Relaxed crystal structures

BaCeO3 (R-3), relaxed in r2SCAN:
{"group": "R-3", "cell": {"a": 6.179, "c": 16.806}, "sites": [["Ba", "6c", 0, 0, 0.3697], ["Ce", "6c", 0, 0, 0.1529], ["O", "18f", 0.3106, 0.0496, 0.239]]}

BaCe2EuO6 (R3), relaxed in r2SCAN:
{"group": "R3", "cell": {"a": 6.132, "c": 15.757}, "sites": [["Ba", "3a", 0, 0, 0.371], ["Eu", "3a", 0, 0, 0.6298], ["Ce", "3a", 0, 0, 0.1407], ["Ce", "3a", 0, 0, 0.8462], ["O", "9b", 0.2989, -0.0052, 0.2291], ["O", "9b", 0.6943, 0.931, 0.7432]]}

BaSrCe2O6 (R3), relaxed in r2SCAN:
{"group": "R3", "cell": {"a": 6.128, "c": 16.216}, "sites": [["Ba", "3a", 0, 0, 0.371], ["Sr", "3a", 0, 0, 0.6331], ["Ce", "3a", 0, 0, 0.1482], ["Ce", "3a", 0, 0, 0.847], ["O", "9b", 0.3081, 0.0217, 0.2348], ["O", "9b", 0.693, 0.9393, 0.7534]]}

BaCeO3 (Pnma), relaxed in r2SCAN:
{"group": "Pnma", "cell": {"a": 6.448, "b": 3.625, "c": 13.982}, "sites": [["Ba", "4c", 0.3382, 0.25, 0.802], ["Ce", "4c", 0.2349, 0.25, 0.0451], ["O", "4c", 0.3423, 0.25, 0.1922], ["O", "4c", 0.1401, 0.25, 0.4629], ["O", "4c", -0.0229, 0.25, 0.9129]]}

BaZrO3 (Pnma), relaxed in r2SCAN:
{"group": "Pnma", "cell": {"a": 7.677, "b": 3.34, "c": 12.179}, "sites": [["Ba", "4c", 0.4455, 0.25, 0.8116], ["Zr", "4c", 0.1753, 0.25, 0.0459], ["O", "4c", 0.274, 0.25, 0.1966], ["O", "4c", 0.1828, 0.25, 0.4851], ["O", "4c", -0.0057, 0.25, 0.9091]]}

BaCeO3 (Cmcm), relaxed in r2SCAN:
{"group": "Cmcm", "cell": {"a": 3.542, "b": 11.608, "c": 8.32}, "sites": [["Ba", "4c", 0, 0.2604, 0.25], ["Ce", "4a", 0, 0, 0], ["O", "4c", 0, 0.9284, 0.25], ["O", "8f", 0.5, 0.1214, 0.0444]]}

BaCe2YbO6 (R3), relaxed in r2SCAN:
{"group": "R3", "cell": {"a": 6.087, "c": 15.188}, "sites": [["Ba", "3a", 0, 0, 0.371], ["Yb", "3a", 0, 0, 0.6253], ["Ce", "3a", 0, 0, 0.1324], ["Ce", "3a", 0, 0, 0.8443], ["O", "9b", 0.2928, -0.0311, 0.2207], ["O", "9b", 0.6958, 0.9233, 0.7311]]}

BaCeO3 (R-3c), no spin, relaxed in r2SCAN:
{"group": "R-3c", "cell": {"a": 6.147, "c": 34.069}, "sites": [["Ba", "12c", 0, 0, 0.066], ["Ce", "12c", 0, 0, 0.1732], ["O", "36f", 0.0225, 0.6181, 0.0359]]}

Ba2CeLuO6 (Pm), relaxed in r2SCAN:
{"group": "Pm", "cell": {"a": 8.658, "b": 6.162, "c": 6.382, "beta": 89.96}, "sites": [["Ba", "1a", 0.265, 0, 0.98], ["Ba", "1a", 0.749, 0, 0.9623], ["Ba", "1b", 0.7558, 0.5, 0.501], ["Ba", "1b", 0.2833, 0.5, 0.4799], ["Lu", "1a", 0.0283, 0, 0.4928], ["Lu", "1b", 0.0286, 0.5, 0.9193], ["Ce", "1a", 0.5219, 0, 0.478], ["Ce", "1b", 0.5176, 0.5, -0.0117], ["O", "1a", 0.2767, 0, 0.4066], ["O", "1a", 0.7761, 0, 0.5423], ["O", "1b", 0.7797, 0.5, 0.9253], ["O", "1b", 0.2554, 0.5, 0.063], ["O", "2c", 0.9985, 0.1235, 0.1579], ["O", "2c", 0.0635, 0.269, 0.6889], ["O", "2c", 0.5616, 0.2568, 0.2355], ["O", "2c", 0.4935, 0.2551, 0.7329]]}

BaCeO3 (R-3), relaxed in PBE:
{"group": "R-3", "cell": {"a": 6.207, "c": 16.962}, "sites": [["Ba", "6c", 0, 0, 0.3699], ["Ce", "6c", 0, 0, 0.1538], ["O", "18f", 0.3111, 0.0474, 0.2384]]}
